Computed properties of Cs2KLaI6 (Fm-3m)

This crystal was derived from Fr2KYBr6 (Fm-3m; itself a constructed crystal) by replacing Br by I, then replacing Y by La, then replacing Fr by Cs.

Method
The geometry is from r2SCAN (our DFT code, 500 eV cutoff) under symmetry constraints. Values from the hybrid HSE06 (our DFT code) and PBEsol (our DFT code) follow a separate relaxation.

Computing times, on virtual CPUs of a shared AMD EPYC server
Method | k-points | One run
r2SCAN (our DFT code) | 4×4×4 | 59 s on 1 CPU
PBEsol (our DFT code) | 4×4×4 | 35 s on 1 CPU
r2SCAN+D3(BJ) (our DFT code) | 4×4×4 | 35 s on 1 CPU
HSE06 (our DFT code) | 2×2×2 | 43 s on 2 CPUs
PBE0 (VASP) | 2×2×2 | not given
One run is the wall time to compute the 10-atom cell from scratch, at fixed geometry with those k-points, plus any analysis of its bands, orbitals and charges, which differs between methods. Semilocal runs correct the energies, forces and stresses of HSE06 (our DFT code) and PBE0 (VASP) for a coarse k-mesh, and a single run's time leaves them out.

Spin-orbit coupling is left out of the properties listed below, though the crystal holds I. The formation energy's elemental references include the I2 molecule. The HSE06 k-mesh is coarse, which can put its gap about 0.05 eV off.

Properties
Property | Method and value
Band gap (eV) | r2SCAN gives 3.72, HSE06 gives 4.45, PBEsol gives 3.37
Formation energy (eV/atom) | r2SCAN gives −1.897, HSE06 gives −1.773, PBEsol gives −1.680
Volume per atom (Å³) | r2SCAN gives 54.40, HSE06 gives 55.33, PBEsol gives 52.04
Long-wavelength refractive index | r2SCAN gives 1.72, PBEsol gives 1.81

In r2SCAN the gap is direct; the valence edge is mainly I p; the conduction edge is mainly La f.

Stability
At 0 K, r2SCAN finds it unstable, with imaginary vibration at the zone centre (down to 25i cm⁻¹).

Structure
data_Cs2KLaI6
_symmetry_space_group_name_H-M 'Fm-3m'
_symmetry_Int_Tables_number 225
_cell_length_a 12.958
_cell_length_b 12.958
_cell_length_c 12.958
_cell_angle_alpha 90
_cell_angle_beta 90
_cell_angle_gamma 90
loop_
_atom_site_label
_atom_site_fract_x
_atom_site_fract_y
_atom_site_fract_z
K1 0 0 0
I1 0 0 0.2573
La1 0 0 0.5
Cs1 0.25 0.25 0.25

K has 6 I at 3.33 Å; La has 6 I at 3.14 Å.